Relaxed crystal structures

LuAsO3 (Pnma), relaxed in HSE06:
{"group": "Pnma", "cell": {"a": 6.293, "b": 8.086, "c": 5.216}, "sites": [["As", "4c", 0.0145, 0.25, 0.4765], ["Lu", "4a", 0, 0, 0], ["O", "4c", 0.0577, 0.25, 0.8149], ["O", "8d", 0.1775, 0.0811, 0.368]]}

YBiO3 (Pnma), relaxed in r2SCAN:
{"group": "Pnma", "cell": {"a": 6.233, "b": 8.395, "c": 5.754}, "sites": [["Bi", "4c", -0.0302, 0.25, 0.4874], ["Y", "4a", 0, 0, 0], ["O", "4c", 0.0515, 0.25, 0.8516], ["O", "8d", 0.1799, 0.067, 0.3362]]}

AgVO3 (Pnma), relaxed in r2SCAN:
{"group": "Pnma", "cell": {"a": 5.908, "b": 10.338, "c": 4.723}, "sites": [["V", "4c", 0.1092, 0.25, 0.5375], ["Ag", "4a", 0, 0, 0], ["O", "4c", -0.1477, 0.25, 0.7375], ["O", "8d", 0.1225, 0.1185, 0.3394]]}

YAsO3 (Pnma), relaxed in HSE06:
{"group": "Pnma", "cell": {"a": 6.403, "b": 8.21, "c": 5.25}, "sites": [["As", "4c", 0.018, 0.25, 0.476], ["Y", "4a", 0, 0, 0], ["O", "4c", 0.0584, 0.25, 0.8116], ["O", "8d", 0.1776, 0.0832, 0.3722]]}

PbZrO3 (Pnma), relaxed in r2SCAN:
{"group": "Pnma", "cell": {"a": 5.853, "b": 8.254, "c": 5.847}, "sites": [["Pb", "4c", 0.013, 0.25, 0.4924], ["Zr", "4a", 0, 0, 0], ["O", "4c", 0.4918, 0.25, 0.5705], ["O", "8d", 0.2178, 0.538, 0.7174]]}

HgHfO3 (Pnma), relaxed in PBEsol:
{"group": "Pnma", "cell": {"a": 5.678, "b": 8.044, "c": 5.58}, "sites": [["Hg", "4c", 0.0318, 0.25, 0.4939], ["Hf", "4a", 0, 0, 0], ["O", "4c", 0.4602, 0.25, 0.6011], ["O", "8d", 0.1969, 0.5539, 0.6946]]}

LiVO3 (Pnma), relaxed in r2SCAN:
{"group": "Pnma", "cell": {"a": 5.842, "b": 8.647, "c": 4.644}, "sites": [["V", "4c", 0.192, 0.25, 0.5315], ["Li", "4a", 0, 0, 0], ["O", "4c", -0.0335, 0.25, 0.7964], ["O", "8d", 0.184, 0.0947, 0.3294]]}

LiVO3 (C2/c), relaxed in r2SCAN:
{"group": "C2/c", "cell": {"a": 10.349, "b": 9.855, "c": 5.579, "beta": 115.31}, "sites": [["Li", "4e", 0, 0.1525, 0.25], ["Li", "4e", 0, 0.8021, 0.25], ["V", "8f", 0.1957, 0.41, 0.24], ["O", "8f", 0.1197, 0.2628, 0.1178], ["O", "8f", 0.1282, 0.1038, 0.6271], ["O", "8f", 0.1425, 0.4648, 0.4866]]}
